Relaxed structures from a DFT study of these cases:
- an O vacancy with added 2 H near the interface of amorphous HfO2 on amorphous InGa3Zn2O8
- an O vacancy near the interface of amorphous HfO2 on amorphous InGa3Zn2O8

They can include metastable forms and reference structures, such as a clean host or a free molecule. Learned potentials proposed many of the starting structures, and made any amorphous part.

A periodic cell (Ga30H2Hf40In10O159Zn20, charge +2), relaxed in r2SCAN:
261
Lattice="11 0 0 0 11 0 0 0 25.96" pbc="T T T"
Ga 0.922 4.816 0.225
O 0.692 1.316 0.335
Ga 1.887 9.335 0.541
O 4.584 5.724 0.735
O 4.355 10.976 0.657
O 0.597 8.045 0.821
O 3.528 8.448 0.904
Zn 4.843 1.877 0.975
O 10.345 5.816 0.958
In 9.764 2.444 1.052
O 7.766 9.945 1.324
Zn 7.348 0.835 1.725
O 1.908 5.504 1.693
O 7.246 5.857 1.71
Zn 7.147 7.962 1.773
In 9.863 9.803 1.801
O 1.123 10.366 1.913
Ga 1.473 1.303 2.075
Zn 5.781 4.564 2.07
Ga 4.576 9.767 2.092
O 3.229 2.029 2.152
O 6.282 2.613 2.159
O 0.66 3.054 2.321
Ga 0.586 6.777 2.274
O 9.098 7.764 2.318
O 9.411 0.859 2.424
Ga 8.962 5.605 2.526
In 3.547 6.76 2.454
O 8.963 3.717 2.552
Zn 2.714 3.836 2.686
O 5.308 8.071 2.855
O 5.849 0.049 2.986
O 1.796 7.859 3.152
O 4.319 4.883 3.38
O 3.428 10.178 3.48
Zn 7.612 2.876 3.632
O 10.659 5.808 3.564
Zn 4.144 1.03 3.672
Ga 1.59 9.675 3.7
Ga 0.235 4.073 3.834
O 1.25 0.793 4.01
O 10.382 9.643 3.953
O 8.236 6.037 4.299
In 10.154 0.811 4.43
In 9.119 7.951 4.456
Ga 6.816 10.655 4.481
O 1.962 4.23 4.572
Ga 5.538 7.862 4.702
O 7.167 8.89 4.715
O 8.093 0.987 4.902
O 3.562 6.886 4.862
O 10.314 2.981 4.993
Ga 3.534 5.032 5.147
O 3.8 2.027 5.229
O 6.763 3.506 5.209
Ga 7.306 5.188 5.593
O 1.708 9.337 5.561
O 5.96 6.418 5.731
In 1.976 1.366 5.92
O 5.954 0.292 5.99
Ga 2.842 8.041 6.068
Zn 5.156 2.918 6.203
O 4.651 8.716 6.334
O 10.897 0.333 6.439
O 9.777 7.935 6.421
Zn 0.082 9.322 6.59
Ga 7.533 1.226 6.721
Ga 10.474 3.466 6.748
O 4.123 4.526 6.848
Ga 4.774 10.428 7.064
O 3.087 0.114 7.326
O 1.058 2.662 7.291
O 7.989 5.229 7.342
O 10.583 5.203 7.274
Zn 5.709 7.245 7.407
O 9.113 2.364 7.482
Ga 9.166 6.673 7.598
O 6.38 2.34 7.684
O 2.131 7.426 7.653
O 8.348 10.853 7.783
Ga 10.046 0.704 8.028
Zn 1.054 5.88 8.141
O 7.449 7.714 8.21
O 0.474 9.802 8.558
O 5.756 10.466 8.642
Ga 7.429 9.488 8.747
In 7.784 3.604 8.761
Ga 4.268 4.662 8.761
Ga 2.23 10.4 8.794
O 4.624 6.676 8.908
Zn 1.829 2.627 8.967
Zn 5.454 1.574 9.19
O 3.818 2.88 9.177
O 10.25 7.05 9.176
Ga 2.893 7.438 9.398
O 2.448 5.522 9.543
O 3.498 9.218 9.459
O 6.05 4.561 9.601
O 10.241 1.053 9.817
O 2.036 0.789 9.932
Ga 10.823 8.774 9.965
O 8.945 9.516 10.078
O 7.496 1.899 10.241
O 9.168 4.167 10.24
In 6.33 6.569 10.204
O 6.474 8.867 10.47
Ga 9.7 5.894 10.555
O 1.422 7.932 10.61
Ga 4.867 9.899 10.564
Ga 8.734 0.563 10.695
O 1.32 3.23 10.725
O 4.812 0.772 10.825
O 8.223 6.792 11.097
Zn 0.718 0.422 11.276
In 3.222 2.104 11.271
Ga 1.99 4.955 11.345
Ga 8.061 8.598 11.492
O 0.12 5.422 11.592
O 3.63 4.109 11.738
Zn 6.889 2.817 11.768
In 10.412 3.295 11.788
O 10.986 9.625 11.848
H 5.727 0.801 11.954
O 5.301 6.649 12.004
H 8.42 10.917 12.081
O 4.487 9.446 12.307
Ga 1.084 8.063 12.497
O 10.539 1.361 12.564
O 6.437 1.027 12.658
Ga 4.861 5.041 12.685
O 2.304 0.916 12.77
O 2.152 6.34 12.8
O 6.218 3.872 13.085
Zn 5.735 8.217 13.173
O 7.699 8.607 13.236
O 1.108 3.638 13.342
O 10.52 7.368 13.317
Zn 9.897 10.59 13.322
Zn 3.246 10.268 13.42
O 9.524 4.331 13.541
Hf 0.235 5.485 13.809
O 2.013 8.599 14.052
Hf 1.104 1.855 14.194
Zn 8.959 7.569 14.431
O 4.353 5.188 14.483
Hf 6.685 0.894 14.581
Hf 3.2 6.923 14.701
O 8.505 10.94 14.731
O 5.007 7.869 14.928
O 0.272 10.884 14.976
O 4.997 1.899 15.214
O 10.335 2.333 15.22
O 7.57 2.573 15.25
Hf 5.769 3.853 15.236
O 1.671 5.705 15.3
O 3.031 10.583 15.263
O 5.763 10.414 15.479
Hf 9.05 4.037 15.614
O 10.111 5.814 15.564
O 2.223 2.285 15.738
O 7.236 5.176 15.675
O 8.073 7.974 16.042
Hf 9.682 0.722 16.121
Hf 1.459 9.534 16.128
Hf 6.207 8.684 16.461
Hf 4.246 0.455 16.603
O 2.72 7.797 16.569
O 10.993 8.034 16.653
O 0.077 3.955 17.042
Hf 0.67 6.127 17.016
O 5.406 3.998 17.19
Hf 1.885 3.068 17.48
O 10.353 10.323 17.463
O 8.51 4.218 17.614
O 5.516 7.136 17.604
O 5.958 1.119 17.682
O 2.37 10.446 17.667
Hf 6.895 5.524 17.822
Hf 9.2 8.45 17.752
O 4.883 9.69 17.823
O 9.367 1.709 17.867
O 7.55 9.68 17.887
O 2.27 5.007 17.981
O 3.518 1.898 18.064
Hf 3.694 8.015 18.439
O 0.913 1.723 18.614
O 8.283 6.825 18.618
Hf 10.039 3.57 18.823
O 10.772 5.739 18.85
Hf 5.356 2.784 18.864
O 1.694 7.582 19.001
Hf 10.178 0.394 19.236
Hf 6.544 10.956 19.287
Hf 2.727 0.454 19.478
O 6.204 4.677 19.519
O 10.169 8.415 19.549
O 3.878 6.436 19.702
O 7.01 2.029 19.835
Hf 1.807 5.662 19.926
O 3.307 9.426 20.045
O 4.699 0.889 20.065
O 8.471 10.766 20.13
O 0.838 3.868 20.174
O 8.9 4.489 20.206
O 0.862 10.703 20.159
O 9.901 2.063 20.448
Hf 9.497 6.458 20.416
O 4.239 3.41 20.463
Hf 0.977 8.727 20.588
O 6.216 9.729 20.956
O 2.382 1.628 21.161
Hf 4.787 5.287 21.216
Hf 7.66 3.268 21.296
O 0.438 6.741 21.263
O 8.109 7.661 21.295
Hf 0.579 2.361 21.523
O 2.687 5.546 21.746
Hf 8.192 9.598 21.827
Hf 4.43 9.017 21.869
O 10.352 9.445 21.949
Hf 4.264 1.999 22.045
O 6.679 4.88 22.038
O 5.356 7.161 22.02
O 2.36 8.378 22.134
O 9.185 5.674 22.414
O 6.271 2.128 22.504
O 4.233 10.935 22.514
O 4.29 3.971 22.925
Hf 7.307 6.656 22.938
O 8.739 2.837 22.952
O 0.514 3.531 23.1
Hf 1.694 6.709 23.104
O 0.481 0.951 23.203
O 7.318 8.673 23.51
O 8.756 10.75 23.492
Hf 10.749 10.152 23.761
Hf 9.677 4.415 23.906
O 3.231 1.703 24.029
O 0.39 8.18 23.959
O 4.362 8.905 24.001
Hf 7.16 2.181 24.403
O 3.177 6.351 24.406
O 0.381 5.776 24.534
O 5.873 5.952 24.477
Hf 1.319 2.192 24.639
Hf 3.978 10.84 24.556
O 6.122 0.288 24.655
O 8.591 6.455 24.699
Hf 4.203 4.472 24.817
O 1.974 10.255 24.927
O 8.102 3.871 25.134
Hf 7.568 9.967 25.156
O 5.487 2.986 25.404
Hf 10.26 7.343 25.4
Hf 4.718 7.448 25.354
O 10.734 3.482 25.505
O 2.387 3.816 25.48
O 9.677 9.399 25.509
Zn 7.264 5.453 25.817
O 8.249 1.224 25.871
O 6.368 8.382 25.955

A periodic cell (Ga30H2Hf40In10O159Zn20), relaxed in r2SCAN:
261
Lattice="11 0 0 0 11 0 0 0 25.96" pbc="T T T"
O 6.28 8.398 0.011
Ga 0.864 4.838 0.193
O 0.628 1.319 0.366
Ga 1.814 9.347 0.547
O 4.517 5.733 0.733
O 4.284 10.972 0.661
O 0.502 8.075 0.841
O 10.278 5.828 0.949
O 3.444 8.442 0.91
Zn 4.779 1.871 0.978
In 9.738 2.421 1.079
O 7.711 9.946 1.323
Zn 7.293 0.835 1.713
O 1.833 5.504 1.675
O 7.178 5.845 1.711
Zn 7.083 7.956 1.777
In 9.801 9.788 1.816
O 1.058 10.363 1.934
Ga 1.411 1.283 2.114
O 6.233 2.593 2.136
Zn 5.722 4.546 2.077
Ga 4.509 9.751 2.085
O 3.165 2.01 2.163
Ga 0.512 6.768 2.271
O 9.027 7.758 2.334
O 0.599 3.024 2.365
O 9.357 0.84 2.456
O 8.907 3.709 2.543
Ga 8.898 5.596 2.522
In 3.475 6.743 2.458
Zn 2.628 3.821 2.681
O 5.24 8.054 2.848
O 5.781 0.032 2.971
O 1.719 7.844 3.155
O 4.245 4.858 3.358
O 3.362 10.149 3.477
Zn 7.574 2.838 3.616
O 10.595 5.787 3.558
Zn 4.068 0.996 3.688
Ga 1.524 9.654 3.721
Ga 0.162 4.053 3.872
O 10.322 9.614 3.973
O 1.192 0.746 4.056
O 8.183 6.019 4.291
In 10.101 0.767 4.483
In 9.072 7.921 4.485
Ga 6.755 10.618 4.453
O 1.895 4.239 4.553
Ga 5.469 7.837 4.696
O 7.113 8.854 4.688
O 3.486 6.853 4.84
O 8.033 0.939 4.914
O 10.232 2.93 4.998
O 6.624 3.515 5.095
Ga 3.474 5.003 5.14
O 3.697 1.98 5.237
Ga 7.232 5.146 5.553
O 1.648 9.308 5.58
O 5.903 6.387 5.706
O 5.878 0.218 5.957
In 1.926 1.247 6.003
Ga 2.763 7.983 6.079
Zn 5.084 2.87 6.162
O 4.578 8.651 6.304
O 10.835 0.306 6.527
O 9.746 7.881 6.452
Zn 0.037 9.293 6.65
Ga 7.474 1.078 6.743
Ga 10.425 3.359 6.766
O 4.081 4.497 6.818
Ga 4.757 10.333 7.085
O 10.573 5.12 7.172
O 1.042 2.633 7.307
O 7.984 5.106 7.263
O 3.076 0.033 7.371
Zn 5.648 7.2 7.392
O 9.082 2.277 7.549
O 6.328 2.279 7.569
Ga 9.162 6.543 7.577
O 2.041 7.353 7.646
O 8.339 10.718 7.749
Ga 9.954 0.6 8.173
Zn 0.97 5.78 8.201
O 7.422 7.55 8.189
O 0.459 9.779 8.603
O 5.82 10.258 8.563
In 7.699 3.555 8.709
Ga 4.196 4.643 8.746
Ga 7.487 9.338 8.761
O 4.545 6.63 8.868
Ga 2.243 10.359 8.878
Zn 1.732 2.652 9.024
Zn 5.443 1.544 9.129
O 3.744 2.862 9.117
O 10.263 6.772 9.165
Ga 2.842 7.362 9.382
O 5.999 4.585 9.515
O 3.475 9.13 9.477
O 2.373 5.439 9.566
O 1.913 0.778 9.947
Ga 10.812 8.605 9.91
O 9.921 0.976 9.99
O 9.037 9.126 9.968
O 7.127 2.047 10.135
In 6.331 6.565 10.136
O 6.498 8.755 10.445
O 8.908 4.05 10.464
O 4.688 0.609 10.553
Ga 9.623 5.747 10.623
O 1.378 7.824 10.581
Ga 4.903 9.812 10.572
O 1.199 3.142 10.799
Ga 8.293 0.881 10.954
Zn 0.472 0.415 11.121
In 3.331 2.014 11.165
O 8.181 6.686 11.165
Ga 1.899 4.833 11.421
Ga 8.113 8.546 11.48
H 7.856 10.517 11.517
Zn 7.26 3.315 11.697
O 3.608 4.06 11.661
O 0.02 5.302 11.692
O 0.053 9.598 11.822
O 5.265 6.634 11.921
In 10.336 3.089 12.067
O 4.471 9.299 12.28
O 8.489 1.934 12.495
Ga 1.147 8.088 12.475
Ga 4.832 5.023 12.551
H 6.222 0.747 12.696
O 2.115 6.364 12.792
O 0.149 1.274 12.852
O 2.985 1.053 12.954
O 6.254 4 13.107
Zn 5.781 8.147 13.135
O 7.702 8.531 13.222
O 1.336 3.767 13.382
O 10.581 7.436 13.36
Zn 10.338 10.462 13.432
Zn 3.572 10.281 13.568
O 9.716 4.214 13.799
Hf 0.248 5.554 13.86
O 2.126 8.663 14.019
Hf 1.708 2.009 14.124
Hf 7.245 0.969 14.244
O 4.26 5.282 14.346
Zn 9.002 7.721 14.482
O 8.836 10.804 14.625
Hf 3.193 6.993 14.665
O 4.976 7.981 14.908
O 5.697 2.103 15.019
O 0.356 10.629 15.089
Hf 5.606 4.077 15.188
O 1.661 5.765 15.34
O 6.067 10.653 15.347
O 8.504 2.269 15.38
O 3.196 10.683 15.436
O 3.111 2.568 15.569
O 10.069 6.017 15.594
O 7.215 5.146 15.665
O 0.55 2.033 15.802
Hf 9.049 4.216 15.79
Hf 9.913 0.871 16.069
O 7.999 8.047 16.066
Hf 1.571 9.478 16.132
Hf 4.543 0.944 16.253
Hf 6.149 8.884 16.433
O 2.753 7.729 16.578
O 10.998 8.134 16.747
O 10.93 4.102 16.983
Hf 0.658 6.218 17.055
Hf 1.817 2.99 17.189
O 5.339 4.051 17.169
O 9.974 10.423 17.506
O 5.485 7.229 17.576
O 5.957 1.237 17.691
O 8.413 4.301 17.729
Hf 9.118 8.521 17.751
O 4.835 9.796 17.815
O 3.473 1.867 17.946
O 9.532 1.864 17.878
Hf 6.808 5.628 17.883
O 2.088 10.181 17.875
O 2.15 4.848 18
O 7.406 9.645 17.983
Hf 3.675 8.102 18.43
O 1.017 1.825 18.645
O 8.226 6.868 18.667
Hf 5.265 2.849 18.873
Hf 10.045 3.665 18.877
O 10.74 5.774 18.88
O 1.664 7.538 18.982
Hf 10.076 0.463 19.246
Hf 6.425 10.972 19.269
Hf 2.654 0.501 19.364
O 6.1 4.757 19.526
O 10.132 8.445 19.55
O 3.843 6.46 19.674
O 6.919 2.103 19.844
Hf 1.783 5.643 19.912
O 4.623 0.948 20.036
O 3.259 9.442 20.079
O 8.372 10.828 20.136
O 0.759 10.791 20.198
O 0.714 3.941 20.331
O 8.85 4.548 20.256
Hf 9.464 6.513 20.439
O 9.827 2.118 20.468
O 4.143 3.458 20.459
Hf 0.951 8.779 20.516
O 6.137 9.755 20.952
O 2.346 1.614 21.166
Hf 4.734 5.333 21.214
Hf 7.624 3.286 21.3
O 0.407 6.798 21.261
O 8.049 7.689 21.314
Hf 0.541 2.325 21.522
O 2.653 5.6 21.747
Hf 8.112 9.633 21.816
Hf 4.362 9.049 21.87
O 10.265 9.46 21.946
Hf 4.198 2.016 22.024
O 6.635 4.907 22.037
O 5.293 7.191 22.026
O 2.283 8.441 22.143
O 6.217 2.153 22.516
O 9.146 5.722 22.47
O 4.213 10.963 22.528
O 4.232 3.984 22.921
O 8.699 2.821 22.953
Hf 7.247 6.681 22.953
O 0.468 3.489 23.13
Hf 1.63 6.763 23.078
O 0.42 0.941 23.227
O 7.213 8.71 23.5
O 8.672 10.771 23.492
Hf 10.665 10.156 23.746
Hf 9.649 4.39 23.884
O 3.169 1.715 24.034
O 0.332 8.202 23.972
O 4.277 8.92 24.014
Hf 7.103 2.2 24.405
O 3.1 6.361 24.408
O 0.315 5.789 24.518
O 5.796 5.968 24.474
Hf 3.92 10.857 24.561
O 6.066 0.311 24.688
Hf 1.263 2.179 24.657
O 8.48 6.563 24.739
Hf 4.137 4.481 24.808
O 1.918 10.282 24.947
O 8.033 3.92 25.081
Hf 7.499 9.964 25.154
O 5.424 3.002 25.41
Hf 10.192 7.353 25.395
Hf 4.636 7.455 25.355
O 10.673 3.49 25.524
O 2.327 3.817 25.482
O 9.601 9.411 25.502
Zn 7.195 5.475 25.811
O 8.208 1.26 25.88

A periodic cell (Ga30H2Hf40In10O159Zn20, charge +1, net moment 1 μB), relaxed in r2SCAN:
261
Lattice="11 0 0 0 11 0 0 0 25.96" pbc="T T T"
O 6.289 8.385 0.003
Ga 0.855 4.841 0.198
O 0.61 1.317 0.367
Ga 1.813 9.344 0.545
O 4.512 5.732 0.724
O 4.296 10.975 0.66
O 0.546 8.03 0.805
O 3.451 8.446 0.91
Zn 4.764 1.879 0.976
O 10.262 5.825 0.952
In 9.717 2.424 1.078
O 7.684 9.953 1.328
Zn 7.269 0.839 1.728
O 1.826 5.503 1.681
O 7.175 5.857 1.707
Zn 7.083 7.961 1.782
In 9.779 9.812 1.823
O 1.026 10.353 1.924
Ga 1.393 1.283 2.113
O 6.212 2.6 2.141
Zn 5.713 4.559 2.071
Ga 4.509 9.757 2.09
O 3.149 2.013 2.161
Ga 0.5 6.769 2.27
O 9.044 7.781 2.321
O 0.583 3.024 2.362
In 3.463 6.759 2.449
O 9.327 0.852 2.47
O 8.889 3.71 2.541
Ga 8.894 5.594 2.514
Zn 2.623 3.829 2.671
O 5.238 8.062 2.85
O 5.773 0.038 3.01
O 1.699 7.845 3.168
O 4.239 4.88 3.353
O 3.336 10.156 3.456
Zn 7.555 2.852 3.616
O 10.583 5.786 3.559
Zn 4.054 0.999 3.677
Ga 1.5 9.657 3.715
Ga 0.16 4.055 3.869
O 10.32 9.628 3.985
O 1.173 0.747 4.051
O 8.166 6.041 4.273
In 10.088 0.78 4.493
O 1.895 4.247 4.545
In 9.079 7.928 4.479
Ga 6.75 10.622 4.492
Ga 5.47 7.841 4.696
O 7.117 8.856 4.693
O 3.489 6.884 4.846
O 8.032 0.94 4.955
O 10.222 2.941 5
O 6.615 3.532 5.098
Ga 3.463 5.031 5.125
O 3.705 1.926 5.265
Ga 7.226 5.167 5.54
O 1.664 9.361 5.591
O 5.908 6.411 5.734
O 5.912 0.196 6.034
In 1.932 1.174 6.003
Ga 2.782 8.028 6.081
Zn 5.081 2.867 6.153
O 4.59 8.679 6.309
O 9.784 7.874 6.441
O 10.821 0.297 6.556
Zn 0.046 9.3 6.664
Ga 7.483 1.082 6.783
Ga 10.457 3.361 6.761
O 4.067 4.501 6.791
Ga 4.776 10.335 7.148
O 8.014 5.135 7.239
O 10.599 5.114 7.206
O 1.062 2.603 7.277
O 3.092 0.022 7.428
Zn 5.726 7.289 7.4
O 6.334 2.299 7.577
O 9.105 2.295 7.571
Ga 9.179 6.568 7.583
O 2.054 7.423 7.666
O 8.329 10.742 7.843
Ga 9.96 0.623 8.204
Zn 1.001 5.831 8.178
O 7.488 7.581 8.221
O 0.456 9.777 8.645
In 7.723 3.613 8.671
Ga 4.21 4.702 8.685
O 5.789 10.135 8.655
O 4.567 6.703 8.837
Ga 7.531 9.346 8.876
Ga 2.236 10.363 8.919
Zn 1.795 2.659 8.966
O 3.759 2.925 9.125
Zn 5.408 1.747 9.191
O 10.276 6.766 9.18
O 6.004 4.643 9.441
Ga 2.882 7.406 9.389
O 2.436 5.469 9.534
O 3.441 9.178 9.641
O 1.884 0.807 9.946
Ga 10.851 8.583 9.95
O 9.876 0.996 10.042
O 7.125 2.236 10.136
O 9.084 9.09 10.087
In 6.306 6.569 10.154
O 8.993 4 10.53
O 6.542 8.671 10.537
O 4.766 0.717 10.624
Ga 9.662 5.735 10.632
O 1.39 7.741 10.603
Ga 4.986 9.889 10.552
O 1.28 3.182 10.745
H 7.323 10.597 10.693
Ga 8.153 0.855 10.8
Zn 0.455 0.379 11.129
In 3.267 2.006 11.206
O 8.178 6.583 11.197
Ga 1.974 4.886 11.346
Ga 8.158 8.418 11.561
Zn 7.358 3.354 11.737
O 3.615 4.029 11.713
O 0.09 5.297 11.673
O 5.172 6.647 11.92
O 0.177 9.577 11.854
In 10.472 3.128 11.959
O 4.735 9.535 12.35
Ga 1.153 8.019 12.493
O 7.936 1.508 12.553
Ga 4.833 5.018 12.572
H 8.778 9.831 12.617
O 10.888 1.269 12.793
O 2.144 6.287 12.819
O 2.761 0.898 12.882
O 6.314 4.059 13.089
Zn 5.73 8.115 13.148
O 10.59 7.353 13.347
O 7.679 8.336 13.32
O 1.252 3.599 13.409
Zn 10.223 10.414 13.422
Zn 3.492 10.2 13.556
O 9.669 4.133 13.744
Hf 0.273 5.446 13.846
O 2.154 8.608 14.003
Hf 1.53 1.796 14.161
Hf 7.273 0.94 14.364
O 4.289 5.232 14.385
Zn 9.037 7.535 14.58
Hf 3.188 6.932 14.704
O 8.811 10.725 14.814
O 5.595 2.06 14.889
O 4.957 7.931 14.92
O 0.442 10.766 14.976
Hf 5.686 4.053 15.154
O 6.001 10.604 15.316
O 8.389 2.21 15.443
O 1.653 5.688 15.352
O 3.191 10.592 15.441
O 2.962 2.392 15.543
O 10.069 5.958 15.549
O 7.28 5.129 15.638
O 0.37 2.135 15.818
Hf 9.085 4.166 15.797
O 7.97 7.962 16.112
Hf 1.531 9.479 16.134
Hf 9.894 0.849 16.154
Hf 4.478 0.928 16.225
Hf 6.141 8.858 16.439
O 2.692 7.714 16.579
O 10.955 8.111 16.676
O 10.92 4.135 17.024
O 5.36 4.015 17.114
Hf 0.669 6.215 17.073
Hf 1.778 2.994 17.174
O 10.113 10.393 17.526
O 5.919 1.225 17.642
O 5.461 7.206 17.564
O 8.415 4.285 17.713
Hf 9.111 8.518 17.758
O 2.094 10.185 17.845
O 9.468 1.829 17.921
O 3.454 1.89 17.936
Hf 6.82 5.631 17.863
O 7.444 9.698 17.924
O 4.858 9.76 17.85
O 2.151 4.846 18.001
Hf 3.656 8.09 18.436
O 0.988 1.823 18.606
O 8.218 6.87 18.673
Hf 5.251 2.849 18.847
Hf 10.032 3.653 18.9
O 10.726 5.778 18.886
O 1.635 7.531 18.961
Hf 6.397 10.97 19.249
Hf 10.055 0.434 19.292
Hf 2.64 0.511 19.358
O 6.069 4.77 19.481
O 10.122 8.449 19.546
O 3.818 6.471 19.681
O 6.899 2.096 19.819
Hf 1.765 5.639 19.921
O 4.606 0.938 20.011
O 3.225 9.435 20.069
O 8.341 10.816 20.134
O 8.825 4.537 20.246
O 0.764 10.789 20.192
O 0.696 3.934 20.323
Hf 9.453 6.505 20.447
O 9.827 2.103 20.489
O 4.151 3.452 20.452
Hf 0.947 8.775 20.523
O 6.118 9.749 20.937
O 2.335 1.629 21.147
Hf 4.723 5.33 21.209
Hf 7.607 3.265 21.303
O 0.399 6.798 21.258
O 8.04 7.688 21.309
Hf 0.534 2.331 21.547
O 2.637 5.591 21.748
Hf 8.089 9.627 21.821
Hf 4.347 9.045 21.868
O 10.253 9.479 21.93
Hf 4.188 2.018 22.024
O 6.626 4.899 22.01
O 5.284 7.186 22.021
O 2.273 8.435 22.144
O 6.208 2.144 22.506
O 9.137 5.713 22.45
O 4.194 10.963 22.517
O 4.227 3.984 22.914
Hf 7.238 6.673 22.946
O 8.683 2.83 22.96
O 0.459 3.5 23.14
Hf 1.619 6.757 23.087
O 0.414 0.943 23.229
O 7.215 8.697 23.504
O 8.662 10.765 23.495
Hf 10.651 10.158 23.744
Hf 9.627 4.406 23.902
O 3.159 1.718 24.025
O 0.302 8.2 23.954
O 4.278 8.922 24.008
Hf 7.093 2.193 24.409
O 3.096 6.364 24.403
O 0.308 5.792 24.523
O 5.794 5.963 24.464
Hf 3.914 10.86 24.557
O 6.057 0.305 24.671
Hf 1.253 2.184 24.666
O 8.492 6.514 24.719
Hf 4.129 4.481 24.805
O 1.918 10.282 24.947
O 8.022 3.904 25.103
Hf 7.488 9.967 25.161
O 5.412 2.998 25.403
Hf 10.182 7.359 25.401
Hf 4.637 7.456 25.35
O 10.663 3.492 25.527
O 2.32 3.819 25.485
O 9.596 9.41 25.515
Zn 7.184 5.472 25.811
O 8.189 1.249 25.884
